Relaxed structures: amorphous SiO2/HfO2 with an oxide layer of 75% Be and 25% Al

Each slab has the added oxide between SiO2 below and HfO2 above. Learned potentials melted, quenched and relaxed it. DFT then relaxed only its middle, for up to 12 steps.

A slab (Al2Be6Hf24O105Si24), relaxed in r2SCAN:
161
Lattice="10.5 0 0 0 10.5 0 0 0 28" pbc="T T F"
O 0.8 4.905 5.288
O 2.121 7.28 5.272
O 0.813 2.128 5.633
O 10.127 7.461 5.643
O 3.674 9.359 5.577
O 4.831 1.484 5.681
O 3.021 3.514 5.749
Si 0.868 6.426 5.856
O 6.137 9.443 5.912
Si 1.425 3.586 6.036
O 0.05 10.174 6.046
Si 3.241 7.932 6.244
Si 4.831 10.38 6.156
Si 4.372 2.923 6.437
O 5.405 4.219 6.422
O 4.287 6.705 6.428
Si 9.913 8.779 6.596
O 6.742 6.724 6.665
Si 0.687 0.964 6.783
O 8.355 8.876 6.826
Si 6.857 8.357 6.908
Si 5.452 5.758 7.035
O 2.126 0.716 7.526
O 1.055 6.288 7.474
O 1.073 3.748 7.612
O 4.603 10.493 7.748
O 2.691 8.242 7.761
O 10.264 1.556 8.007
O 4.023 2.496 7.98
O 0.096 8.623 8.059
Si 3.498 0.993 8.378
Si 1.317 7.613 8.364
O 6.269 8.581 8.394
O 5.309 5.519 8.642
Si 0.381 2.865 8.766
O 9.748 3.65 9.614
O 1.514 2.533 9.849
O 3.279 0.681 9.928
O 1.441 7.377 9.925
Si 6.597 8.907 9.934
Si 4.869 5.11 10.157
O 3.312 5.512 10.222
O 7.561 10.208 10.224
O 4.93 3.548 10.615
O 7.483 7.694 10.559
Si 2.18 1.466 10.825
O 5.234 9.197 10.795
Si 2.037 6.231 10.909
Si 9.898 4.442 11.028
O 0.804 5.202 11.097
O 8.588 5.376 11.123
O 5.892 5.813 11.232
O 1.07 0.429 11.339
Si 7.39 6.392 11.496
O 5.385 1.26 11.69
Si 7.989 10.43 11.777
Si 4.578 2.638 11.913
O 2.971 2.257 11.979
O 8.33 1.483 12.086
O 9.362 9.644 12.14
Si 5.263 10.193 12.109
O 2.557 6.882 12.242
O 9.95 3.448 12.326
Si 0.294 10.241 12.568
O 6.772 9.909 12.733
Be 2.31 8.071 13.05
Si 9.34 2.2 13.108
O 7.64 6.733 13.087
O 4.023 9.995 13.088
O 1.144 9.087 13.23
O 4.837 3.33 13.346
O -0.001 1.066 13.606
Be 8.933 6.57 14.201
Be 6.806 6.862 14.431
O 10.356 6.899 14.406
O 8.637 2.633 14.482
O 2.961 8.055 14.454
Be 4.08 6.992 14.701
Al 3.313 9.966 14.706
O 5.537 7.571 14.844
O 1.764 3.274 14.936
Hf 3.72 3.446 14.987
O 3.387 1.326 15.321
O 3.882 5.537 15.251
O 7.91 6.277 15.365
Hf 0.981 8.059 15.484
O 1.64 10.087 15.526
Hf 1.218 1.585 15.719
Be 5.563 8.713 15.91
Si 8.441 2.095 16.006
O 4.366 9.613 16.056
O 7.989 0.581 16.176
O 7.56 3.293 16.747
O 9.932 2.167 16.767
O 10.079 8.475 16.81
O 4.477 3.495 16.885
O 2.37 7.351 16.876
Hf 7.85 5.381 17.136
O 6.463 8.883 17.146
Hf 3.899 5.655 17.341
Hf 3.874 0.543 17.473
O 5.79 1.03 17.512
O 9.718 4.841 17.541
O 5.947 6.019 17.458
O 2.03 1.642 17.562
O 2.102 4.794 17.593
Al 7.289 0.068 17.742
Be 0.642 5.234 18.195
Hf 5.901 2.785 18.589
O 8.045 6.841 18.578
Hf 9.241 3.081 18.671
Hf 6.199 7.702 18.707
Hf 9.663 8.138 18.69
O 7.822 1.611 18.762
Hf 2.599 3.188 18.752
O 4.157 7.102 18.811
Hf 2.334 8.102 18.753
O 0.637 6.724 18.877
O 3.724 9.653 18.892
O 4.143 1.855 19.077
O 7.576 4.195 19.118
O 7.774 9.416 19.118
O 4.269 4.387 19.169
O 0.742 9.391 19.198
O 0.64 3.857 19.253
O 2.433 3.038 20.809
O 5.93 3.039 20.811
O 9.432 3.034 20.813
O 2.433 8.286 20.825
O 5.931 8.287 20.825
O 9.432 8.283 20.824
O 2.433 0.312 21.013
O 5.936 0.312 21.015
O 9.433 0.307 21.017
O 2.432 5.564 21.01
O 5.938 5.564 21.015
O 9.435 5.562 21.011
Hf 0.683 4.449 21.295
Hf 7.685 4.45 21.298
Hf 4.184 4.452 21.295
Hf 0.684 9.697 21.309
Hf 4.183 9.699 21.309
Hf 7.682 9.697 21.311
Hf 2.434 1.788 22.395
Hf 5.934 1.788 22.396
Hf 9.434 1.783 22.397
Hf 2.434 7.031 22.404
Hf 5.935 7.033 22.406
Hf 9.435 7.03 22.404
O 0.684 0.64 22.827
O 4.184 0.641 22.825
O 7.684 0.638 22.83
O 0.686 3.078 22.766
O 4.18 3.08 22.766
O 7.679 3.076 22.768
O 0.683 5.884 22.826
O 4.183 5.885 22.824
O 7.689 5.883 22.829
O 0.684 8.325 22.78
O 4.182 8.325 22.78
O 7.679 8.324 22.782

A slab (Al2Be6Hf24O105Si24), relaxed in r2SCAN:
161
Lattice="10.5 0 0 0 10.5 0 0 0 28" pbc="T T F"
O 8.537 1.519 5.359
O 7.627 9.33 5.395
O 7.318 6.586 5.461
O 8.149 4.062 5.634
O 9.685 7.836 5.591
O 0.241 3.421 5.702
O 1.026 5.926 5.865
Si 9.214 2.897 6.018
O 5.529 4.662 6.006
Si 8.112 7.9 6.025
Si 7.677 0.293 6.09
Si 7.079 5.138 6.195
O 2.837 4.144 6.253
Si 0.442 7.311 6.444
O 6.146 0.677 6.523
Si 1.261 4.443 6.503
O 1.574 8.473 6.71
Si 4.309 4.074 6.931
O 4.557 2.524 7.244
O 8.451 0.153 7.507
O 9.367 2.627 7.616
O 7.882 7.853 7.646
Si 5.653 1.527 7.842
O 7.405 5.312 7.787
O 10.353 6.924 7.894
O 3.285 7.091 8.007
O 0.984 4.418 8.123
Si 2.449 8.462 8.093
Si 8.473 1.536 8.376
O 7.002 2.208 8.446
O 4.376 4.827 8.366
O 3.362 9.729 8.441
Si 7.291 6.694 8.635
O 5.745 7.101 8.784
Si 4.351 6.326 8.942
O 5.196 0.712 9.153
O 1.461 8.371 9.363
Si 0.325 7.224 9.469
Si 1.074 4.34 9.717
O 9.063 1.22 9.831
Si 4.034 10.315 9.762
O 0.916 5.883 10.131
O 7.812 6.494 10.133
O 10.379 3.447 10.292
O 2.468 3.739 10.292
O 3.887 6.542 10.5
O 2.975 0.697 10.582
O 9.878 7.848 10.624
O 4.548 9.138 10.727
Si 9.814 2.091 10.961
O 4.932 3.33 11.301
O 0.579 1.193 11.517
Si 4.45 7.716 11.488
Si 3.41 3.596 11.603
Si 7.211 6.354 11.643
Si 2.101 0.951 11.893
O 5.923 7.289 11.916
O 7.023 4.857 12.035
O 8.926 2.407 12.232
Be 6.081 3.701 12.242
Si 9.854 7.646 12.238
O 2.744 2.311 12.568
O 8.26 7.171 12.661
O 3.097 4.673 12.761
O 0.128 6.385 12.809
O 3.601 7.977 12.859
O 10.037 9.067 12.952
O 2.277 10.28 12.989
Be 9.802 2.413 13.442
O 5.943 3.236 13.764
Si 2.831 9.022 13.808
O 0.25 3.602 13.914
Be 0.037 5.306 13.919
Be 9.47 10.035 13.937
O 6.746 0.749 14.295
Hf 2.301 3.764 14.338
O 9.798 1.086 14.368
Be 5.805 1.889 14.477
O 1.638 8.252 14.593
O 1.51 5.587 14.795
O 6.481 6.019 14.774
O 8.288 9.234 14.825
Al 5.714 4.473 14.94
Hf 8.053 7.071 14.852
O 9.393 5.646 15.045
O 3.715 9.669 15.061
O 1.971 1.905 15.305
O 3.977 4.66 15.369
Si 1.704 6.97 15.549
Si 7.347 10.407 15.481
Al 3.314 0.863 15.704
O 4.76 1.833 15.651
Hf 10.333 1.866 16.143
O 3.047 7.123 16.505
O 6.203 9.837 16.539
O 8.24 0.691 16.627
O 6.013 3.886 16.698
O 0.803 3.794 16.771
O 0.586 6.956 16.75
O 0.516 0.208 16.875
O 8.849 3.389 16.867
O 8.251 7.135 16.894
Be 4.941 2.556 17.075
Hf 9.708 5.252 17.077
O 5.445 7.056 17.105
Hf 4.426 8.841 17.098
O 3.367 0.242 17.35
Hf 4.364 5.28 17.288
O 3.651 3.266 17.706
Hf 7.394 3.459 18.347
Hf 7.11 0.342 18.364
O 5.801 1.845 18.369
Hf 6.962 6.922 18.412
Hf 1.661 10.438 18.427
Hf 1.858 3.673 18.462
Hf 1.721 7.162 18.483
O 8.291 5.276 18.568
O 2.946 5.514 18.634
O 3.092 8.659 18.597
O 6.021 8.895 18.843
O 1 1.858 18.89
O 5.765 5.276 18.895
O 0.457 5.359 18.872
O 8.287 1.792 18.968
O 0.522 8.796 18.959
O 6.958 0.098 20.54
O 6.961 3.587 20.541
O 6.959 7.091 20.544
O 1.713 0.089 20.563
O 1.714 3.582 20.562
O 1.712 7.087 20.565
O 4.43 0.09 20.743
O 9.686 0.086 20.747
O 4.432 3.589 20.745
O 9.686 3.584 20.75
O 4.429 7.091 20.742
O 9.687 7.088 20.752
Hf 0.304 1.835 21.044
Hf 5.549 1.84 21.024
Hf 0.301 5.335 21.047
Hf 5.548 5.34 21.025
Hf 0.302 8.838 21.047
Hf 5.547 8.842 21.023
Hf 2.968 0.088 22.145
Hf 8.209 0.089 22.129
Hf 2.968 3.586 22.144
Hf 8.209 3.585 22.13
Hf 2.968 7.088 22.145
Hf 8.209 7.088 22.131
O 1.673 1.84 22.521
O 6.917 1.844 22.501
O 1.671 5.337 22.521
O 6.916 5.342 22.498
O 1.672 8.839 22.521
O 6.917 8.847 22.494
O 4.117 1.837 22.562
O 9.359 1.835 22.563
O 4.115 5.339 22.559
O 9.355 5.335 22.562
O 4.117 8.838 22.561
O 9.356 8.838 22.564

A slab (Al2Be6Hf24O105Si24), relaxed in r2SCAN:
161
Lattice="10.5 0 0 0 10.5 0 0 0 28" pbc="T T F"
O 0.289 7.352 5.409
O 8.168 8.371 5.407
O 5.524 9.154 5.538
O 7.539 0.433 5.567
O 8.546 5.795 5.617
O 2.95 8.216 5.614
O 7.878 3.098 5.943
Si 9.219 7.242 5.941
Si 7.068 9.426 6.009
O 3.415 0.221 6.269
O 9.895 1.526 6.336
O 10.325 4.081 6.314
Si 1.636 7.568 6.335
Si 4.06 9.236 6.268
Si 8.265 1.59 6.444
Si 8.732 4.411 6.435
O 1.94 2.366 6.462
Si 0.412 2.685 6.879
O 2.099 6.208 7.108
Si 2.875 1.327 7.313
O 1.203 8.597 7.525
O 9.375 7.399 7.559
O 7.112 9.356 7.641
O 4.313 8.902 7.819
O 7.849 1.303 8.023
O 4.19 2.051 7.959
O 8.316 4.594 7.979
Si 10.303 8.498 8.322
O 9.588 9.929 8.273
O 1.874 0.763 8.503
O 0.317 2.795 8.507
O 5.764 4.244 8.508
O 3.12 4.274 8.533
Si 2.657 5.803 8.582
Si 8.041 10.284 8.608
Si 4.426 3.384 8.861
Si 7.093 5.063 8.925
O 3.954 6.67 9.038
O 7.017 6.645 9.124
Si 4.167 8.262 9.273
Si 0.897 1.63 9.515
O 1.481 5.917 9.657
O 10.447 8.024 9.863
O 2.832 8.826 10.021
O 7.528 10.184 10.121
O 10.327 0.625 10.229
O 5.425 8.648 10.199
O 4.558 3.014 10.415
O 7.492 4.834 10.556
Be 7.49 6.603 10.572
Si 0.626 6.797 10.678
O 1.579 2.328 10.854
Si 6.199 9.813 10.992
O 5.248 0.616 11.162
O 10.039 5.839 11.336
Si 5.287 2.171 11.569
Si 2.434 8.792 11.591
Si 10.388 0.04 11.76
O 6.821 2.654 11.84
O 7.891 7.253 11.833
O 1.551 7.425 11.871
O 1.423 10.005 11.958
Si 7.157 4.244 12.057
O 9.346 9.436 12.239
Si 0.986 2.456 12.381
O 3.759 8.734 12.449
O 6.694 9.397 12.474
O 10.253 1.421 12.615
O 5.856 4.965 12.643
O 0.581 3.961 12.699
Si 9.957 5.112 12.782
Si 8.072 8.537 12.757
O 4.448 2.478 12.928
O 8.496 4.437 12.941
Be 3.52 1.434 13.62
O 2.035 1.997 13.552
O 3.057 5.586 13.809
O 10.323 6.163 13.968
Al 4.19 9.147 14.049
Hf 4.583 4.367 14.071
O 3.855 0.281 14.434
O 8.258 8.219 14.36
O 7.439 0.641 14.539
Be 6.998 1.988 14.55
Hf 1.799 6.763 14.74
O 6.379 3.267 14.851
Be 9.455 7.18 15.046
O 3.027 8.266 15.11
O 5.48 8.746 15.178
Al 1.761 2.376 15.286
O 3.276 3.296 15.512
O 0.464 3.487 15.504
O 0.211 8.145 15.459
O 5.182 5.182 15.845
Hf 7.173 9.645 15.767
Be 6.23 3.975 16.197
O 9.106 6.128 16.344
O 1.547 0.94 16.383
O 1.977 5.851 16.526
O 9.086 0.168 16.672
O 5.562 0.191 16.828
Hf 4.087 9.209 16.839
Hf 9.988 4.299 16.943
Hf 0.308 9.57 16.876
O 8.382 3.176 17.117
Hf 3.789 4.484 17.165
O 7.747 8.483 17.317
O 5.603 3.381 17.477
O 2.174 8.745 17.537
O 4.887 7.902 17.899
Hf 8.921 1.535 18.143
Hf 8.636 7.019 18.128
Hf 5.235 1.572 18.238
O 0.198 2.85 18.23
O 10.382 8.137 18.233
Hf 1.789 1.615 18.316
O 3.302 2.88 18.257
Hf 1.639 6.937 18.278
O 3.566 0.325 18.618
O 0.014 5.605 18.62
O 0.153 0.32 18.724
O 3.374 5.721 18.722
O 6.915 6.058 18.737
O 7.092 0.895 18.76
Be 5.632 6.96 18.813
O 1.788 1.641 20.371
O 5.285 1.637 20.37
O 8.788 1.635 20.369
O 1.781 6.889 20.365
O 5.287 6.886 20.367
O 8.79 6.886 20.367
O 1.786 4.362 20.561
O 5.288 4.361 20.561
O 8.787 4.358 20.557
O 1.788 9.614 20.562
O 5.287 9.611 20.559
O 8.787 9.61 20.558
Hf 0.036 5.48 20.849
Hf 3.537 5.478 20.849
Hf 7.039 5.477 20.85
Hf 0.038 0.231 20.852
Hf 3.538 0.231 20.853
Hf 7.038 0.228 20.852
Hf 1.786 8.143 21.95
Hf 5.287 8.143 21.949
Hf 1.787 2.895 21.954
Hf 5.287 2.893 21.953
Hf 8.787 2.894 21.952
Hf 8.787 8.142 21.95
O 0.037 1.603 22.325
O 3.538 1.603 22.326
O 7.037 1.602 22.321
O 0.037 6.852 22.323
O 3.533 6.853 22.317
O 7.039 6.852 22.319
O 0.035 4.045 22.379
O 3.536 4.045 22.379
O 7.039 4.044 22.38
O 0.036 9.294 22.379
O 3.537 9.293 22.379
O 7.036 9.293 22.378

A slab (Al2Be6Hf24O105Si24), relaxed in r2SCAN:
161
Lattice="10.5 0 0 0 10.5 0 0 0 28" pbc="T T F"
O 8.62 4.161 5.372
O 0.747 5.16 5.53
O 5.714 4.137 5.564
O 2.702 7.331 5.657
O 5.277 7.773 5.843
O 3.892 2.138 5.992
Si 7.195 4.681 6.042
O 7.341 6.293 5.981
Si 10.064 4.243 6.191
Si 2.022 5.938 6.246
O 3.81 9.864 6.169
O 3.202 4.806 6.28
Si 4.367 3.67 6.414
Si 3.845 8.242 6.411
O 0.061 2.708 6.54
O 7.486 8.92 6.63
Si 6.628 7.547 6.697
O 9.301 0.423 6.81
Si 3.911 0.792 6.95
O 9.757 8.275 7.543
Si 8.727 9.537 7.461
O 7.202 4.192 7.58
O 9.688 4.899 7.643
O 1.394 6.51 7.629
Si 9.943 1.676 7.665
O 5.21 1.019 7.945
O 2.667 0.768 7.96
O 4.679 3.568 8.004
O 3.847 7.892 8.015
O 6.277 7.185 8.264
Si 0.535 7.675 8.35
Si 8.517 4.153 8.5
O 8.979 2.593 8.616
O 1.433 8.998 8.593
O 0.371 0.977 8.796
Si 5.148 2.332 8.932
O 8.257 10.079 8.911
Si 1.675 0.043 8.997
Si 4.896 7.31 9.122
O 6.528 2.668 9.705
O 10.404 7.102 9.72
O 4.378 5.939 9.824
O 8.267 4.956 9.864
O 4.108 1.882 10.079
O 5.045 8.402 10.353
O 2.144 0.061 10.536
Si 8.317 9.99 10.515
O 1.881 5.771 10.634
Si 3.406 5.484 11.071
Si 0.508 6.473 11.078
O 7.472 8.733 11.076
O 9.813 9.736 11.072
O 7.699 0.822 11.153
Si 7.063 2.285 11.204
O 3.55 3.922 11.459
Si 8.526 4.817 11.464
Si 4.162 2.461 11.574
O 8.247 3.236 11.743
O 10.046 5.339 11.718
Si 5.971 8.735 11.656
O 5.7 2.444 12.112
O 0.692 7.736 12.115
Si 2.468 10.474 12.092
O 7.547 5.619 12.412
O 3.666 6.274 12.404
O 3.204 1.44 12.487
Si 10.379 9.112 12.452
O 5.698 10.112 12.504
O 3.17 9.14 12.56
O 5.829 7.624 12.83
O 0.985 10.351 12.911
O 9.35 8.891 13.625
Al 6.717 6.376 13.676
Hf 3.808 7.666 13.76
Si 5.596 10.317 14.145
Be 3.471 1.905 14.305
Be 0.968 0.624 14.366
O 4.888 1.26 14.571
O 3.417 3.408 14.673
O 5.474 5.662 14.73
O 4.718 9.116 14.776
O 2.383 0.886 14.877
O 6.929 0.048 15.011
O 10.279 0.918 15.144
O 7.625 6.969 15.091
Al 8.998 8.125 15.141
Be 4.621 4.319 15.236
O 2.629 7.03 15.175
O 10.379 7.077 15.57
Be 1.365 7.623 15.852
Be 2.702 3.764 16.037
O 5.78 3.559 16.18
Hf 6.15 1.462 16.321
O 1.44 9.153 16.483
O 8.831 9.247 16.528
O 1.174 4.04 16.585
O 3.766 4.889 16.576
Hf 6.54 5.797 16.609
Hf 2.815 0.308 16.744
O 8.095 1.831 16.669
Be 3.208 6.409 16.652
O 8.377 4.86 16.841
Hf 9.757 0.633 16.938
Hf 10.373 5.614 17.067
O 4.816 10.48 17.095
O 3.322 2.329 17.217
O 4.421 7.228 17.211
O 1.712 6.713 17.411
O 1.221 1.073 17.632
O 6.83 7.381 17.772
Hf 8.057 3.23 18.2
Hf 4.645 3.608 18.174
Hf 4.971 8.78 18.23
O 6.218 2.191 18.308
Hf 1.21 3.007 18.349
O 9.88 7.202 18.329
O 9.76 2.159 18.416
Hf 1.122 8.411 18.364
Hf 8.311 8.519 18.355
O 6.377 4.769 18.59
O 2.983 9.485 18.674
O 10.195 4.544 18.78
O 6.691 9.736 18.83
O 10.04 9.778 18.756
O 2.878 4.28 18.91
O 1.253 3.337 20.422
O 4.752 3.342 20.42
O 8.26 3.336 20.422
O 1.256 8.586 20.43
O 4.755 8.59 20.428
O 8.264 8.585 20.431
O 1.252 0.614 20.625
O 4.754 0.616 20.619
O 8.256 0.612 20.624
O 1.255 5.864 20.623
O 4.756 5.868 20.615
O 8.257 5.865 20.62
Hf 3.006 4.754 20.904
Hf 6.505 4.755 20.903
Hf 10.006 4.751 20.908
Hf 3.002 10.002 20.912
Hf 6.504 10.003 20.912
Hf 10.006 10 20.916
Hf 1.253 2.091 22.01
Hf 4.753 2.091 22.004
Hf 8.254 2.089 22.008
Hf 1.256 7.337 22.014
Hf 4.757 7.338 22.01
Hf 8.259 7.336 22.013
O 3.004 0.946 22.434
O 6.502 0.945 22.432
O 10.002 0.943 22.438
O 3.002 3.386 22.378
O 6.502 3.385 22.374
O 10.003 3.385 22.384
O 3.009 6.191 22.432
O 6.506 6.192 22.431
O 10.005 6.19 22.436
O 3.004 8.634 22.386
O 6.507 8.634 22.384
O 10.009 8.632 22.393

A slab (Al2Be6Hf24O105Si24), relaxed in r2SCAN:
161
Lattice="10.5 0 0 0 10.5 0 0 0 28" pbc="T T F"
O 6.755 5.609 5.418
O 3.919 6.022 5.409
O 9.316 6.219 5.426
O 10.026 8.776 5.425
O 8.464 3.611 5.593
O 1.366 6.71 5.591
O 8.96 0.891 5.807
Si 8.218 5.173 5.992
Si 10.4 7.28 5.993
O 2.693 2.35 6.105
Si 5.292 5.45 6.092
O 5.055 3.831 6.159
O 0.951 0.298 6.273
Si 9.948 10.167 6.275
Si 2.692 6.386 6.443
Si 8.991 2.382 6.512
O 4.995 1.237 6.8
Si 4.161 2.634 6.777
O 0.071 2.704 6.784
Si 1.38 1.749 6.871
O 3.12 7.67 7.337
O 5.299 9.043 7.411
O 2.547 5.173 7.536
O 5.401 6.365 7.459
O 8.339 5.241 7.611
O 10.437 7.407 7.624
O 9.418 9.768 7.773
Si 5.199 0.071 7.926
O 8.08 2.36 7.866
Si 4.609 7.704 7.994
O 3.86 3.095 8.299
O 1.715 1.569 8.434
O 6.625 0.3 8.634
Si 9.597 8.398 8.623
O 3.906 0.121 8.904
Si 3.162 4.442 8.864
O 8.208 7.57 8.892
Si 8.342 5.941 9.052
Si 7.503 1.576 9.177
Si 2.44 0.451 9.406
O 4.894 7.714 9.558
O 1.928 9.412 9.574
O 4.331 5.185 9.679
O 1.94 4.268 9.893
O 6.861 5.773 9.904
O 6.388 2.452 10.027
O 9.404 5.404 10.113
O 10.253 8.499 10.065
Si 5.362 6.296 10.223
O 8.7 1.331 10.275
O 1.865 6.81 10.586
Si 1.281 8.327 10.589
O 2.555 1.069 10.871
Si 1.866 5.244 11.203
Si 5.996 2.418 11.585
O 4.844 6.683 11.74
Si 9.541 5.599 11.76
Si 8.984 1.339 11.92
O 4.863 1.407 12.045
O 0.508 4.979 12.039
O 9.584 7.146 12.148
O 1.279 8.811 12.14
Si 3.401 0.659 12.197
O 3.011 4.858 12.217
O 3.877 9.538 12.193
O 5.721 3.894 12.259
O 7.498 2.172 12.409
O 8.88 10.308 12.393
O 10.271 2.002 12.601
O 8.456 4.819 12.627
Si 4.53 8.068 12.636
Be 4.408 4.814 12.768
O 6.032 8.255 13.125
Hf 9.839 8.798 13.172
Al 7.277 3.814 13.281
O 2.429 1.158 13.368
Be 1.129 2.098 13.483
Be 2.043 8.669 13.511
O 3.283 7.645 13.668
O 4.426 5.284 14.229
O 8.471 8.172 14.334
Be 3.17 6.177 14.393
Si 6.875 8.094 14.511
O 0.974 9.179 14.54
O 1.2 3.094 14.819
O 6.635 3.691 14.859
Be 5.67 5.069 15.109
O 6.56 6.568 15.105
Be 1.111 4.596 15.224
O 6.434 9.496 15.18
O 1.916 5.911 15.276
O 10.443 0.982 16.553
Hf 1.118 9.692 16.579
O 7.803 1.149 16.68
O 5.347 1.269 16.713
O 0.445 4.632 16.722
O 5.385 4.777 16.704
Hf 1.254 2.502 16.826
O 7.996 4.705 16.799
O 0.251 7.82 16.786
Hf 6.794 2.918 16.879
O 7.919 8.14 16.897
O 5.446 8.025 16.999
O 2.427 0.837 17.063
Al 1.263 6.32 17.059
Hf 6.604 9.921 17.057
Hf 6.837 6.437 17.197
O 2.732 8.811 17.158
O 2.941 3.14 17.833
O 2.885 6.213 17.895
Hf 9.19 1.068 18.218
Hf 4.082 1.296 18.152
Hf 9.383 4.611 18.243
Hf 4.146 4.665 18.266
Hf 4.048 7.988 18.271
Hf 9.349 8.086 18.284
O 8.172 2.877 18.453
O 0.205 2.769 18.609
O 0.185 9.82 18.581
O 8.085 9.902 18.575
O 5.075 9.95 18.649
O 5.418 2.93 18.67
O 0.275 6.279 18.712
O 8.252 6.343 18.669
O 5.415 6.295 18.797
O 4.254 1.105 20.368
O 9.504 1.11 20.366
O 4.258 4.606 20.368
O 9.508 4.611 20.367
O 4.26 8.111 20.371
O 9.511 8.103 20.369
O 1.529 1.105 20.561
O 6.779 1.106 20.565
O 1.533 4.606 20.564
O 6.783 4.607 20.562
O 1.538 8.105 20.562
O 6.785 8.104 20.564
Hf 0.415 2.856 20.849
Hf 0.418 9.854 20.849
Hf 5.665 2.856 20.852
Hf 0.417 6.356 20.852
Hf 5.669 6.355 20.853
Hf 5.666 9.854 20.853
Hf 8.25 1.106 21.95
Hf 3 1.104 21.951
Hf 3.001 4.603 21.952
Hf 8.252 4.606 21.952
Hf 3.004 8.104 21.953
Hf 8.254 8.104 21.952
O 4.292 2.855 22.32
O 9.542 2.858 22.318
O 4.295 6.353 22.322
O 9.546 6.355 22.324
O 4.295 9.856 22.326
O 9.544 9.857 22.316
O 1.851 2.853 22.378
O 7.102 2.857 22.379
O 1.854 6.356 22.382
O 7.105 6.355 22.381
O 1.853 9.853 22.378
O 7.104 9.854 22.379

A slab (Al2Be6Hf24O105Si24), relaxed in r2SCAN:
161
Lattice="10.5 0 0 0 10.5 0 0 0 28" pbc="T T F"
O 10.09 9.16 5.211
O 9.346 1.275 5.295
O 10.116 6.56 5.28
O 9.196 4.045 5.426
O 2.081 8.043 5.52
Si 0.441 7.893 5.792
O 7.469 5.895 5.961
Si 9.2 10.285 5.987
Si 9.087 5.543 6.072
O 4.703 9.292 6.111
O 7.614 9.796 6.083
Si 9.341 2.633 6.216
O 5.853 1.203 6.277
O 4.55 5.86 6.267
Si 3.198 8.731 6.592
Si 6.062 10.117 6.622
O 5.995 3.833 6.738
Si 6.083 5.442 6.734
O 0.166 2.857 7.118
Si 6.465 2.39 7.22
O 8.076 2.392 7.195
O 2.293 9.936 7.187
O 0.282 7.858 7.434
O 10.027 10.475 7.392
O 1.754 5.787 7.535
Si 3.392 6.002 7.469
O 9.614 5.577 7.648
O 3.493 7.612 7.745
Si 1.002 10.329 8.086
O 6.267 6.156 8.177
Si 0.398 6.431 8.244
O 6.15 9.936 8.239
O 3.85 4.76 8.438
O 1.461 1.271 8.668
O 6.029 2.026 8.738
Si 0.568 2.601 8.66
O 1.511 3.716 9.293
Si 6.205 0.564 9.438
O 9.649 2.455 9.408
O 0.779 9.489 9.473
Si 6.83 5.872 9.618
Si 2.983 4.221 9.733
O 0.576 6.623 9.83
O 7.351 4.358 9.915
O 7.674 0.678 10.179
O 7.966 6.943 10.23
O 4.96 0.209 10.396
O 3.86 3.149 10.54
Si 8.978 1.589 10.59
O 2.656 5.406 10.745
O 5.846 6.174 10.935
Si 0.763 10.037 11.006
O 10.191 0.755 11.209
Si 1.439 6.341 11.222
O 2.282 0.104 11.272
Si 7.426 3.873 11.485
Si 3.872 0.17 11.619
O 8.531 2.728 11.681
Si 7.22 6.719 11.676
O 6.041 3.32 12.026
O 2.333 7.486 11.951
O 0.184 8.958 12.048
Si 4.426 3.04 12.072
O 7.932 5.294 12.32
O 0.361 5.712 12.275
O 4.182 1.491 12.497
O 4.178 9.331 12.467
O 7.048 7.725 12.872
O 3.766 4.018 13.119
Si 3.153 8.254 13.143
Hf 9.664 5.529 13.826
Al 0.397 8.766 13.751
O 4.149 7.315 14.011
O 2.068 8.934 14.104
O 8.667 3.854 14.547
Be 4.266 4.43 14.458
Hf 6.033 7.148 14.489
O 10.161 7.309 14.522
O 5.677 5.156 14.618
O 9.857 9.704 14.823
O 0.609 4.305 14.923
Be 9.945 3.168 15.027
O 7.955 6.353 15.178
O 3.388 3.952 15.711
O 6.743 8.532 15.779
Hf 7.129 4.43 15.893
O 9.984 2.031 15.983
Hf 8.831 8.179 15.993
Al 10.232 0.312 16.123
Si 1.831 4.332 16.088
O 6.113 2.804 16.236
Be 5.861 9.451 16.694
O 1.877 5.742 16.851
O 1.157 10.476 17.049
O 6.265 0.36 17.082
O 8.986 9.943 17.103
O 1.399 3.271 17.227
O 8.67 4.666 17.302
O 5.583 5.093 17.263
Be 6.748 1.834 17.353
O 4.638 9.082 17.537
Hf 4.433 3.288 17.63
O 9.72 7.453 17.683
Hf 10.002 3.15 17.919
O 8.247 2.006 17.998
O 3.403 1.567 18.192
Be 0.318 8.459 18.317
O 1.746 7.954 18.359
Be 3.42 8.474 18.424
O 5.766 2.244 18.636
O 7.153 7.204 18.557
Hf 5.127 0.287 18.789
Hf 1.754 0.576 18.783
Hf 2.088 6.026 18.809
Hf 8.747 0.312 18.918
Hf 8.67 5.956 18.896
Hf 5.587 6.111 18.957
O 3.824 7.069 19.042
O 0.049 1.687 19.119
O 3.619 4.5 19.135
O 0.027 4.798 19.242
O 10.483 9.605 19.363
O 3.339 9.786 19.437
O 7.103 4.771 19.485
O 7.005 10.001 19.456
O 1.782 0.537 21.035
O 5.293 0.531 21.04
O 8.793 0.536 21.037
O 1.777 5.784 21.032
O 5.293 5.781 21.034
O 8.781 5.787 21.035
O 1.782 3.261 21.226
O 5.285 3.255 21.224
O 8.783 3.26 21.228
O 1.788 8.511 21.222
O 5.29 8.508 21.227
O 8.789 8.509 21.232
Hf 0.031 4.379 21.516
Hf 3.534 4.374 21.513
Hf 7.034 4.378 21.518
Hf 0.038 9.631 21.519
Hf 3.538 9.627 21.519
Hf 7.041 9.627 21.521
Hf 1.783 1.794 22.617
Hf 5.286 1.793 22.619
Hf 8.785 1.793 22.618
Hf 1.784 7.044 22.612
Hf 5.287 7.041 22.616
Hf 8.787 7.041 22.62
O 0.038 0.503 22.993
O 3.535 0.502 22.986
O 7.042 0.503 22.99
O 0.033 2.945 23.045
O 3.534 2.943 23.044
O 7.031 2.944 23.047
O 0.032 5.753 22.988
O 3.535 5.751 22.978
O 7.036 5.752 22.992
O 0.041 8.194 23.045
O 3.535 8.191 23.044
O 7.035 8.193 23.049
